Relaxed surfaces of Pb2Cd3O7 (Cmc21)

Miller indices refer to the conventional cell with roughly a = 20.2 Å, b = 5.8 Å, c = 5.9 Å. A slab's termination, or an adsorbate's site, needn't be the most stable one. Unless it was free, the lattice is the bulk crystal's, which may come from another functional.

A (100) slab with C added as an adsorbate (1 C, 6 Cd, 14 O and 4 Pb atoms), relaxed in RPBE with the first 14 atoms held:
25
Lattice="5.8879 0 0 0 5.9264 0 0 0 22.7404" pbc="T T F"
O 5.06 2.472 5.979
O 0.827 5.435 5.979
Cd 4.656 0.304 6.237
Cd 1.232 3.267 6.237
O 2.521 1.859 7.371
O 3.367 4.823 7.371
Pb 4.39 2.956 8.007
Pb 1.497 5.92 8.007
O 5.437 1.022 8.566
O 0.451 3.985 8.566
O 2.211 0.494 10.12
Cd 1.446 2.699 10.12
O 3.677 3.457 10.12
Cd 4.442 5.662 10.12
O 5.529 0.925 11.679
O 0.587 3.749 11.867
Pb 4.422 2.94 12.25
Pb 1.328 5.718 12.274
O 3.15 5.107 13.194
O 0.521 5.693 14.371
Cd 4.355 0.297 14.771
Cd 1.583 4.164 15.227
C 3.697 2.266 15.663
O 4.459 3.257 15.668
O 2.407 2.311 15.828

A (100) slab with O added as an adsorbate (6 Cd, 15 O and 4 Pb atoms), relaxed in RPBE with the first 14 atoms held:
25
Lattice="5.8879 0 0 0 5.9264 0 0 0 22.7404" pbc="T T F"
O 5.06 2.472 5.979
O 0.827 5.435 5.979
Cd 4.656 0.304 6.237
Cd 1.232 3.267 6.237
O 2.521 1.859 7.371
O 3.367 4.823 7.371
Pb 4.39 2.956 8.007
Pb 1.497 5.92 8.007
O 5.437 1.022 8.566
O 0.451 3.985 8.566
O 2.211 0.494 10.12
Cd 1.446 2.699 10.12
O 3.677 3.457 10.12
Cd 4.442 5.662 10.12
O 0.496 3.87 11.762
O 5.358 0.872 11.86
Pb 4.407 2.87 12.18
Pb 1.495 5.895 12.265
O 2.6 1.756 12.973
O 3.285 4.651 12.952
Cd 1.51 3.322 14.046
Cd 4.595 5.9 14.172
O 0.85 5.409 14.305
O 5.136 2.836 14.524
O 4.65 1.855 15.368

A (100) slab with O added as an adsorbate (6 Cd, 15 O and 4 Pb atoms), relaxed in RPBE with the first 14 atoms held:
25
Lattice="5.8879 0 0 0 5.9264 0 0 0 22.7404" pbc="T T F"
O 5.06 2.472 5.979
O 0.827 5.435 5.979
Cd 4.656 0.304 6.237
Cd 1.232 3.267 6.237
O 2.521 1.859 7.371
O 3.367 4.823 7.371
Pb 4.39 2.956 8.007
Pb 1.497 5.92 8.007
O 5.437 1.022 8.566
O 0.451 3.985 8.566
O 2.211 0.494 10.12
Cd 1.446 2.699 10.12
O 3.677 3.457 10.12
Cd 4.442 5.662 10.12
O 5.386 0.928 11.751
O 0.462 3.912 11.842
Pb 1.494 5.875 12.174
Pb 4.358 2.909 12.26
O 2.496 1.842 12.779
O 3.291 4.721 12.935
Cd 4.408 0.257 14.104
Cd 1.157 2.972 14.104
O 4.944 2.352 14.321
O 1.298 0.066 14.504
O 0.404 5 14.971

A (100) slab (6 Cd, 14 O and 4 Pb atoms), relaxed in RPBE with the first 14 atoms held:
24
Lattice="5.8879 0 0 0 5.9264 0 0 0 22.7404" pbc="T T F"
O 5.06 2.472 5.979
O 0.827 5.435 5.979
Cd 4.656 0.304 6.237
Cd 1.232 3.267 6.237
O 2.521 1.859 7.371
O 3.367 4.823 7.371
Pb 4.39 2.956 8.007
Pb 1.497 5.92 8.007
O 5.437 1.022 8.566
O 0.451 3.985 8.566
O 2.211 0.494 10.12
Cd 1.446 2.699 10.12
O 3.677 3.457 10.12
Cd 4.442 5.662 10.12
O 5.432 1.024 11.675
O 0.453 3.988 11.673
Pb 4.392 2.961 12.233
Pb 1.495 5.924 12.233
O 2.526 1.857 12.876
O 3.358 4.819 12.877
Cd 4.647 0.31 14.002
Cd 1.239 3.274 14.003
O 5.067 2.477 14.258
O 0.819 5.44 14.257
